Relaxed structures from a DFT study of W(NtBu)2(NMe2)2 adsorbed on α-cristobalite SiO2(101) with 4.9 Si-CH3 per nm²

They can include metastable forms and reference structures, such as a clean host or a free molecule. Learned potentials proposed many of the starting structures, and made any amorphous part.

A slab (C20H62N4O56Si32W), relaxed in r2SCAN+rVV10 with the first 40 atoms held:
175
Lattice="12.8567 0 0 -2.0524 12.6918 0 0 0 33" pbc="T T F"
H 7.08 2.814 5
H 3.353 5.987 5
H -0.375 9.16 5
H 8.755 12.333 5
H 1.73 0.184 5.474
H 10.859 3.357 5.474
H 7.132 6.53 5.474
H 3.405 9.703 5.474
O 5.86 1.102 6.332
O 2.133 4.275 6.332
O 11.262 7.448 6.332
O 7.535 10.621 6.332
Si 6.589 2.542 6.355
Si 2.862 5.715 6.355
Si -0.866 8.888 6.355
Si 8.264 12.061 6.355
Si 2.254 0.294 6.843
O 9.267 0.518 6.773
Si 11.383 3.467 6.843
O 5.539 3.691 6.773
Si 7.656 6.64 6.843
O 1.812 6.864 6.773
Si 3.929 9.813 6.843
O 10.941 10.037 6.773
O 0 2.816 6.898
O 9.129 5.989 6.898
O 5.402 9.162 6.898
O 1.675 12.335 6.898
Si 5.232 0.017 7.345
O 2.383 1.84 7.29
Si 1.505 3.19 7.345
O 11.512 5.013 7.29
Si 10.634 6.363 7.345
O 7.785 8.186 7.29
Si 6.907 9.536 7.345
O 4.058 11.358 7.29
O 7.806 2.577 7.414
O 4.078 5.75 7.414
O 0.351 8.923 7.414
O 9.48 12.096 7.414
Si 9.103 1.72 7.841
Si 5.376 4.893 7.841
Si 1.649 8.066 7.842
Si 10.777 11.238 7.842
O 10.408 2.672 7.866
O 6.681 5.845 7.865
O 2.954 9.019 7.865
O -0.774 12.191 7.865
O 5.269 0.627 8.844
O 1.548 3.806 8.842
O 10.682 6.97 8.843
O 6.95 10.174 8.832
O 8.886 1.122 9.321
O 5.166 4.295 9.322
O 1.443 7.473 9.327
O 10.562 10.639 9.322
Si 4.735 0.367 10.344
Si 1.009 3.541 10.34
Si 10.146 6.712 10.341
O 5.663 8.455 10.309
Si 6.408 9.888 10.322
O 0.254 2.115 10.363
O 9.389 5.287 10.386
O 1.922 11.636 10.383
O 9.113 7.886 10.739
O 11 0.591 10.817
Si 9.537 1.271 10.789
O 3.711 1.542 10.764
O 7.274 3.767 10.835
Si 5.813 4.453 10.792
O -0.022 4.71 10.759
O 3.554 6.95 10.84
Si 2.088 7.626 10.799
O -0.189 10.107 10.829
Si -1.651 10.792 10.793
O 5.368 11.04 10.767
O 9.69 2.822 11.227
O 5.974 6.008 11.214
O 2.231 9.177 11.241
O -1.492 12.345 11.22
Si 12.488 0.982 11.342
Si 5.055 7.345 11.323
O 5.95 0.398 11.415
O 2.218 3.572 11.418
Si 8.764 4.152 11.362
O 11.357 6.754 11.416
O 7.617 9.915 11.399
Si 1.296 10.503 11.361
O 8.569 0.516 11.836
O 4.835 3.717 11.844
O 1.119 6.869 11.845
Si 8.935 9.07 11.836
O 10.23 10.05 11.844
Si 3.542 2.734 11.856
Si -0.184 5.901 11.855
Si 5.214 12.241 11.853
C 12.417 1.552 13.094
C 8.687 4.703 13.123
C 5.028 7.973 13.055
C 1.192 11.067 13.114
H 11.605 2.269 13.225
H 4.199 8.674 13.169
H 0.395 11.807 13.212
H 7.82 5.35 13.271
H 5.946 8.498 13.322
H 0.486 2.038 13.405
H 9.572 5.261 13.431
C 8.735 8.393 13.533
H 2.117 11.52 13.475
C 3.38 2.093 13.574
C -0.363 5.25 13.565
H 7.951 7.638 13.58
C 5.044 11.617 13.578
H 2.572 1.368 13.677
H 11.647 4.568 13.652
H 4.232 10.898 13.685
H 12.235 0.709 13.765
H 8.579 3.841 13.786
H 4.877 7.158 13.764
H 0.945 10.224 13.765
H 4.31 1.603 13.872
H 0.537 4.703 13.854
H 9.667 7.926 13.856
H 5.97 11.126 13.885
H 8.494 9.183 14.248
H 3.193 2.911 14.273
H 2.77 5.628 14.289
H -0.494 6.058 14.291
H 2.043 7.893 14.256
H 4.86 12.446 14.265
H -1.193 8.696 15.013
C 2.229 7.969 15.338
C 2.909 5.662 15.381
H 3.252 8.347 15.473
H 0.681 2.846 15.583
H 3.972 5.871 15.57
H 10.445 9.776 15.713
H 2.675 4.684 15.797
H 1.537 8.695 15.762
H 11.272 3.955 15.898
H 10.356 6.63 15.869
C -1.492 9.225 15.921
N 2.058 6.675 15.973
H -0.708 9.942 16.173
H 0.154 1.458 16.549
H 9.123 7.723 16.525
C 0.614 2.448 16.597
C 10.069 7.222 16.74
H 10.735 2.561 16.856
C 11.23 3.534 16.904
H 1.625 2.345 16.996
C 11.163 8.238 17.08
N -0.449 7.566 17.31
C -0.213 3.393 17.476
H 10.635 4.2 17.53
N 0.448 4.667 17.502
W 0.855 6.387 17.497
H 9.923 6.54 17.579
H 9.832 9.537 18.203
C 10.777 9.009 18.349
H -1.308 9.74 18.598
H 12.083 1.871 18.921
C -0.284 2.847 18.907
N 1.726 6.78 19.212
H 10.669 8.321 19.189
H 0.719 2.739 19.323
H 1.094 8.776 19.308
H 12.008 3.532 19.543
H 2.465 4.835 19.48
C 1.701 8.072 19.871
C 2.488 5.806 19.971
H 2.714 8.485 19.969
H 3.536 6.118 20.074
H 1.283 7.982 20.884
H 2.076 5.694 20.983

A slab (C20H62N4O56Si32W), relaxed in r2SCAN+rVV10 with the first 40 atoms held:
175
Lattice="12.8567 0 0 -2.0524 12.6918 0 0 0 33" pbc="T T F"
H 7.08 2.814 5
H 3.353 5.987 5
H -0.375 9.16 5
H 8.755 12.333 5
H 1.73 0.184 5.474
H 10.859 3.357 5.474
H 7.132 6.53 5.474
H 3.405 9.703 5.474
O 5.86 1.102 6.332
O 2.133 4.275 6.332
O 11.262 7.448 6.332
O 7.535 10.621 6.332
Si 6.589 2.542 6.355
Si 2.862 5.715 6.355
Si -0.866 8.888 6.355
Si 8.264 12.061 6.355
Si 2.254 0.294 6.843
O 9.267 0.518 6.773
Si 11.383 3.467 6.843
O 5.539 3.691 6.773
Si 7.656 6.64 6.843
O 1.812 6.864 6.773
Si 3.929 9.813 6.843
O 10.941 10.037 6.773
O 0 2.816 6.898
O 9.129 5.989 6.898
O 5.402 9.162 6.898
O 1.675 12.335 6.898
Si 5.232 0.017 7.345
O 2.383 1.84 7.29
Si 1.505 3.19 7.345
O 11.512 5.013 7.29
Si 10.634 6.363 7.345
O 7.785 8.186 7.29
Si 6.907 9.536 7.345
O 4.058 11.358 7.29
O 7.806 2.577 7.414
O 4.078 5.75 7.414
O 0.351 8.923 7.414
O 9.48 12.096 7.414
Si 9.103 1.72 7.841
Si 5.375 4.893 7.842
Si 1.649 8.065 7.844
Si 10.778 11.239 7.84
O 10.409 2.672 7.865
O 6.681 5.845 7.865
O 2.953 9.02 7.865
O -0.774 12.191 7.865
O 5.271 0.624 8.844
O 1.555 3.801 8.843
O 10.676 6.991 8.835
O 6.947 10.156 8.841
O 8.891 1.125 9.323
O 5.158 4.3 9.325
O 1.451 7.468 9.329
O 10.564 10.64 9.319
Si 4.733 0.376 10.344
Si 1.011 3.545 10.339
O 9.374 5.292 10.335
Si 10.127 6.719 10.326
O 5.633 8.467 10.342
Si 6.401 9.888 10.336
O 0.253 2.122 10.378
O 1.917 11.648 10.4
O 3.712 1.561 10.743
O -0.022 4.722 10.733
O 10.999 0.603 10.832
Si 9.537 1.286 10.792
O 7.265 3.77 10.829
Si 5.805 4.46 10.795
Si 2.079 7.624 10.809
O 9.095 7.884 10.751
O -0.188 10.111 10.832
Si -1.649 10.796 10.79
O 5.379 11.062 10.765
O 3.54 6.942 10.882
O 9.69 2.841 11.218
O 5.967 6.013 11.22
O 2.23 9.178 11.237
O -1.49 12.349 11.217
Si 8.759 4.17 11.333
O 5.948 0.415 11.413
Si 12.491 0.985 11.354
O 2.214 3.582 11.425
O 11.337 6.752 11.402
Si 5.044 7.345 11.358
O 7.606 9.906 11.419
Si 1.296 10.504 11.367
O 8.564 0.543 11.842
Si -0.205 5.9 11.835
O 1.091 6.879 11.848
Si 8.936 9.072 11.849
O 10.227 10.056 11.834
Si 3.54 2.738 11.851
O 4.83 3.723 11.851
Si 5.214 12.261 11.852
C 12.418 1.532 13.115
C 8.688 4.772 13.075
C 5.045 7.963 13.094
C 1.202 11.04 13.131
H 11.62 2.266 13.242
H 7.805 5.4 13.204
H 4.224 8.67 13.231
H 5.971 8.489 13.329
H 0.365 11.73 13.263
H 9.557 5.366 13.359
H 0.492 1.987 13.455
C 3.373 2.045 13.549
C -0.421 5.208 13.526
H 2.107 11.542 13.474
H 2.62 1.258 13.589
H 11.556 4.566 13.583
C 8.795 8.429 13.568
C 5.039 11.639 13.575
H 7.994 7.699 13.683
H 4.244 10.9 13.677
H 12.197 0.68 13.762
H 8.603 3.934 13.77
H 0.448 4.606 13.792
H 4.914 7.162 13.825
H 1.025 10.176 13.775
H 4.326 1.612 13.86
H 2.837 5.719 13.907
H 9.734 7.947 13.854
H 5.973 11.173 13.897
H 3.101 2.815 14.272
H -0.525 5.999 14.271
H 2.204 7.9 14.311
H 8.614 9.246 14.27
H 4.828 12.465 14.258
H 6.225 4.128 14.907
C 2.931 5.477 14.976
H 3.78 4.809 15.112
H 2.018 4.94 15.271
C 2.192 7.736 15.397
H 6.298 9.415 15.494
H 7.638 6.155 15.627
H 7.326 3.019 15.746
H 1.159 7.479 15.675
N 3.121 6.683 15.761
C 6.447 3.658 15.867
H 2.459 8.667 15.899
H 5.599 3.03 16.148
H 4.316 10.771 16.323
H 8.777 5.035 16.396
C 6.76 9.53 16.476
H 7.377 10.433 16.473
C 7.868 5.621 16.55
H 7.402 8.665 16.653
C 6.695 4.72 16.948
N 5.5 5.5 17.089
H 8.054 6.357 17.335
W 4.295 6.769 17.332
C 4.788 10.841 17.305
H 5.377 11.761 17.341
N 4.849 8.441 17.49
C 5.674 9.614 17.552
H 4.003 10.899 18.062
H 7.908 3.436 18.215
C 6.997 4.035 18.286
H 6.171 3.381 18.573
H 3.551 4.272 18.762
C 6.316 9.704 18.941
N 3.33 6.348 18.987
H 6.93 10.603 19.025
H 7.131 4.784 19.069
H 6.945 8.83 19.12
H 2.042 4.772 19.546
C 3.114 4.99 19.453
H 2.98 8.334 19.56
H 5.545 9.736 19.713
C 2.778 7.324 19.909
H 1.691 7.2 20.008
H 3.569 4.841 20.443
H 3.215 7.202 20.91

A slab (C20H62N4O56Si32W), relaxed in r2SCAN+rVV10 with the first 40 atoms held:
175
Lattice="12.8567 0 0 -2.0524 12.6918 0 0 0 33" pbc="T T F"
H 7.08 2.814 5
H 3.353 5.987 5
H -0.375 9.16 5
H 8.755 12.333 5
H 1.73 0.184 5.474
H 10.859 3.357 5.474
H 7.132 6.53 5.474
H 3.405 9.703 5.474
O 5.86 1.102 6.332
O 2.133 4.275 6.332
O 11.262 7.448 6.332
O 7.535 10.621 6.332
Si 6.589 2.542 6.355
Si 2.862 5.715 6.355
Si -0.866 8.888 6.355
Si 8.264 12.061 6.355
Si 2.254 0.294 6.843
O 9.267 0.518 6.773
Si 11.383 3.467 6.843
O 5.539 3.691 6.773
Si 7.656 6.64 6.843
O 1.812 6.864 6.773
Si 3.929 9.813 6.843
O 10.941 10.037 6.773
O 0 2.816 6.898
O 9.129 5.989 6.898
O 5.402 9.162 6.898
O 1.675 12.335 6.898
Si 5.232 0.017 7.345
O 2.383 1.84 7.29
Si 1.505 3.19 7.345
O 11.512 5.013 7.29
Si 10.634 6.363 7.345
O 7.785 8.186 7.29
Si 6.907 9.536 7.345
O 4.058 11.358 7.29
O 7.806 2.577 7.414
O 4.078 5.75 7.414
O 0.351 8.923 7.414
O 9.48 12.096 7.414
Si 9.103 1.719 7.841
Si 5.376 4.893 7.841
Si 1.649 8.066 7.841
Si 10.777 11.239 7.842
O 10.408 2.672 7.866
O 6.681 5.845 7.865
O 2.953 9.019 7.865
O -0.774 12.191 7.865
O 5.274 0.622 8.845
O 1.55 3.807 8.842
O 10.68 6.971 8.843
O 6.949 10.169 8.834
O 8.885 1.122 9.321
O 5.166 4.296 9.323
O 1.441 7.469 9.324
O 10.563 10.639 9.322
Si 4.739 0.362 10.344
Si 1.01 3.534 10.338
Si 10.145 6.707 10.342
O 5.663 8.453 10.321
Si 6.41 9.885 10.327
O 0.258 2.106 10.351
O 9.388 5.282 10.379
O 1.925 11.632 10.389
O 9.113 7.878 10.748
O 11 0.589 10.815
Si 9.537 1.27 10.789
O 3.714 1.54 10.752
O 7.272 3.765 10.836
Si 5.812 4.451 10.794
O -0.023 4.698 10.764
O 3.554 6.943 10.833
Si 2.088 7.619 10.794
O -0.186 10.106 10.829
Si -1.649 10.79 10.794
O 5.371 11.038 10.769
O 9.69 2.821 11.227
O 5.972 6.004 11.221
O 2.233 9.17 11.235
O -1.492 12.342 11.225
Si 12.489 0.981 11.338
Si 5.051 7.339 11.329
O 5.952 0.396 11.417
O 2.217 3.562 11.42
Si 8.764 4.151 11.359
O 11.358 6.743 11.416
O 7.62 9.912 11.402
Si 1.3 10.496 11.362
O 8.57 0.515 11.837
O 4.833 3.712 11.843
O 1.12 6.862 11.84
Si 8.938 9.067 11.841
O 10.234 10.044 11.843
Si 3.544 2.725 11.851
Si -0.183 5.893 11.856
Si 5.216 12.239 11.855
C 12.417 1.569 13.084
C 8.691 4.711 13.117
C 5.007 7.958 13.065
C 1.203 11.043 13.122
H 11.6 2.285 13.203
H 4.169 8.647 13.183
H 0.388 11.76 13.24
H 7.823 5.358 13.264
H 5.918 8.49 13.342
H 0.483 2.066 13.385
H 9.576 5.273 13.418
C 8.744 8.402 13.545
H 2.12 11.517 13.473
C 3.39 2.059 13.561
C -0.355 5.254 13.572
H 7.952 7.656 13.605
C 5.047 11.614 13.579
H 2.58 1.336 13.656
H 11.643 4.59 13.676
H 4.239 10.89 13.684
H 12.239 0.737 13.768
H 4.321 1.56 13.841
H 8.587 3.854 13.787
H 4.863 7.134 13.766
H 0.99 10.187 13.767
H 0.537 4.691 13.857
H 9.674 7.928 13.864
H 5.976 11.127 13.886
H 3.214 2.864 14.276
H 2.834 5.481 14.326
H -0.461 6.07 14.292
H 1.961 7.701 14.293
H 8.518 9.201 14.255
H 4.859 12.441 14.267
H -1.276 8.616 15.246
C 2.979 5.535 15.417
C 2.143 7.789 15.374
H 3.139 8.233 15.508
H 0.96 2.554 15.566
H 4.024 5.825 15.594
H 10.412 6.363 15.729
H 11.49 3.559 15.786
H 2.824 4.545 15.843
H 1.404 8.466 15.8
N 2.059 6.486 16.009
H 10.289 9.502 16.074
C 11.237 8.979 16.217
H 0.45 1.134 16.494
H 9.091 7.275 16.485
C 0.864 2.143 16.571
H -0.883 9.689 16.597
H 10.975 2.13 16.704
C 10.058 6.799 16.665
C 11.422 3.124 16.784
H 1.86 2.081 17.015
C 11.074 7.812 17.202
C -0.043 3.043 17.418
H 10.769 3.755 17.389
H 9.923 5.991 17.385
N -0.501 7.193 17.368
N 0.558 4.346 17.478
W 0.868 6.085 17.518
H 9.623 8.82 18.468
C 10.602 8.345 18.561
H 12.266 1.486 18.831
C -0.149 2.485 18.842
H 11.31 9.078 18.949
N 1.718 6.46 19.247
H 0.84 2.422 19.299
H 10.527 7.526 19.278
H 1.067 8.451 19.345
H 12.086 3.137 19.457
H 2.479 4.524 19.511
C 1.67 7.747 19.915
C 2.481 5.49 20.011
H 2.678 8.169 20.032
H 3.523 5.816 20.133
H 1.235 7.648 20.919
H 2.055 5.366 21.016

A slab (C20H62N4O56Si32W), relaxed in r2SCAN+rVV10 with the first 40 atoms held:
175
Lattice="12.8567 0 0 -2.0524 12.6918 0 0 0 33" pbc="T T F"
H 7.08 2.814 5
H 3.353 5.987 5
H -0.375 9.16 5
H 8.755 12.333 5
H 1.73 0.184 5.474
H 10.859 3.357 5.474
H 7.132 6.53 5.474
H 3.405 9.703 5.474
O 5.86 1.102 6.332
O 2.133 4.275 6.332
O 11.262 7.448 6.332
O 7.535 10.621 6.332
Si 6.589 2.542 6.355
Si 2.862 5.715 6.355
Si -0.866 8.888 6.355
Si 8.264 12.061 6.355
Si 2.254 0.294 6.843
O 9.267 0.518 6.773
Si 11.383 3.467 6.843
O 5.539 3.691 6.773
Si 7.656 6.64 6.843
O 1.812 6.864 6.773
Si 3.929 9.813 6.843
O 10.941 10.037 6.773
O 0 2.816 6.898
O 9.129 5.989 6.898
O 5.402 9.162 6.898
O 1.675 12.335 6.898
Si 5.232 0.017 7.345
O 2.383 1.84 7.29
Si 1.505 3.19 7.345
O 11.512 5.013 7.29
Si 10.634 6.363 7.345
O 7.785 8.186 7.29
Si 6.907 9.536 7.345
O 4.058 11.358 7.29
O 7.806 2.577 7.414
O 4.078 5.75 7.414
O 0.351 8.923 7.414
O 9.48 12.096 7.414
Si 9.102 1.719 7.841
Si 5.375 4.892 7.841
Si 1.649 8.066 7.841
Si 10.778 11.24 7.841
O 10.408 2.672 7.866
O 6.68 5.845 7.865
O 2.953 9.019 7.865
O -0.773 12.191 7.865
O 5.27 0.622 8.846
O 1.557 3.818 8.836
O 10.675 6.972 8.844
O 6.954 10.151 8.842
O 8.884 1.121 9.321
O 5.162 4.287 9.318
O 1.435 7.469 9.322
O 10.565 10.65 9.326
Si 4.743 0.359 10.348
O 0.271 2.096 10.313
Si 1.012 3.53 10.325
Si 10.137 6.706 10.341
Si 6.413 9.879 10.338
O 9.372 5.286 10.373
O 5.653 8.456 10.35
O 1.936 11.626 10.395
O 11.004 0.596 10.809
Si 9.538 1.273 10.789
O 3.712 1.528 10.767
O 7.267 3.754 10.831
Si 5.808 4.443 10.789
O -0.031 4.684 10.755
O 3.545 6.935 10.826
Si 2.081 7.613 10.794
O 9.114 7.882 10.758
O -0.187 10.115 10.834
Si -1.648 10.8 10.798
O 5.382 11.047 10.759
O 9.689 2.825 11.223
O 5.97 5.997 11.208
O 2.227 9.162 11.24
O -1.495 12.35 11.244
Si 12.493 0.997 11.323
Si 5.039 7.324 11.337
O 5.961 0.4 11.416
O 2.213 3.556 11.413
Si 8.756 4.151 11.354
O 11.35 6.73 11.414
O 7.616 9.902 11.424
Si 1.302 10.494 11.367
O 8.578 0.517 11.843
O 4.829 3.708 11.84
Si -0.189 5.88 11.847
O 1.111 6.851 11.834
O 10.232 10.054 11.843
Si 3.539 2.723 11.854
Si 8.943 9.066 11.859
Si 5.223 12.24 11.853
C 12.4 1.643 13.045
H 11.64 2.425 13.086
C 8.675 4.711 13.112
C 4.994 7.891 13.089
C 1.207 11.046 13.127
H 7.822 5.38 13.246
H 4.184 8.608 13.236
H 0.382 11.752 13.245
H 0.484 2.069 13.395
H 9.571 5.247 13.428
H 5.926 8.376 13.382
H 2.119 11.537 13.469
C 3.372 2.083 13.572
C -0.357 5.246 13.565
H 8.014 7.644 13.643
C 8.795 8.401 13.568
C 5.056 11.588 13.566
H 12.102 0.851 13.732
H 2.576 1.343 13.664
H 11.666 4.555 13.681
H 4.225 10.889 13.668
H 8.536 3.855 13.777
H 4.824 7.048 13.763
H 1.012 10.191 13.78
H 5.971 11.059 13.843
H 4.307 1.608 13.879
H 0.558 4.726 13.859
H 9.742 7.932 13.852
H 10.771 11.169 14.219
H 3.165 2.897 14.27
H -0.507 6.076 14.256
H 8.591 9.184 14.302
H 8.437 11.642 14.287
H 4.911 12.4 14.282
H -0.546 8.204 15.313
C 10.85 11.36 15.298
C 8.485 11.807 15.376
H -1.719 12.412 15.432
H 10.647 0.197 15.533
H 6.001 9.145 15.542
H -1.212 10.736 15.703
H 7.54 11.492 15.817
H 10.348 6.632 15.866
H 7.465 7.074 15.948
N 9.59 11.07 15.96
H 0.584 7.13 16.164
C -0.108 7.967 16.285
H 4.69 8.417 16.482
C 5.593 9.029 16.546
H 0.456 8.837 16.626
H 11.497 5.544 16.673
C 10.845 6.409 16.813
H 6.128 6.351 16.868
C 7.01 6.991 16.937
H 5.321 10.017 16.923
C -1.212 7.623 17.294
N 10.79 8.766 17.418
H 10.078 6.155 17.546
C 6.633 8.378 17.466
N 7.788 9.23 17.503
W 9.429 9.888 17.52
H 7.732 6.52 17.605
H 0.071 6.454 18.603
C -0.591 7.321 18.664
H 5.179 7.619 18.891
C 6.067 8.256 18.886
H -0.014 8.177 19.017
N 9.624 10.867 19.21
H 5.791 9.239 19.271
H -1.15 10.64 19.309
H 11.48 7.111 19.391
H 7.574 11.226 19.466
H 6.814 7.823 19.553
C 10.895 11.104 19.867
C 8.521 11.444 19.955
H -1.755 12.179 19.95
H 8.627 12.535 20.037
H 10.891 10.689 20.884
H 8.489 11.039 20.977

The free adsorbate (C12H30N4W), relaxed in r2SCAN+rVV10:
47
C12H30N4W
W 0.674 0.22 0.084
C -3.028 1.002 -0.252
C -1.9 2.035 -0.304
C -2.095 3.077 0.806
C -1.892 2.728 -1.672
N -0.629 1.399 -0.106
H -3.022 0.487 0.71
H -2.894 0.26 -1.039
H -4 1.483 -0.385
H -1.292 3.815 0.777
H -3.048 3.596 0.683
H -2.084 2.593 1.784
H -1.724 1.996 -2.463
H -1.095 3.472 -1.716
H -2.846 3.229 -1.855
C -1.83 -2.6 -0.577
C -0.414 -2.764 -0.021
C -0.476 -3.344 1.397
C 0.397 -3.696 -0.93
N 0.255 -1.495 0.034
H -2.415 -1.945 0.069
H -1.794 -2.155 -1.573
H -2.333 -3.567 -0.644
H 0.53 -3.471 1.8
H -1.027 -2.67 2.055
H -0.974 -4.317 1.394
H 0.456 -3.282 -1.938
H -0.071 -4.682 -0.984
H 1.411 -3.814 -0.544
C 2.791 -0.498 -1.968
N 1.95 0.525 -1.378
C 2.169 1.82 -1.995
H 3.855 -0.267 -1.823
H 2.584 -1.468 -1.521
H 2.616 -0.569 -3.051
H 3.205 2.156 -1.852
H 1.502 2.566 -1.567
H 1.985 1.77 -3.078
C 1.388 1.823 2.564
N 1.475 0.568 1.843
C 2.232 -0.424 2.584
H 0.782 2.538 2.013
H 2.385 2.258 2.721
H 0.937 1.671 3.554
H 2.262 -1.368 2.042
H 1.778 -0.604 3.569
H 3.264 -0.088 2.752
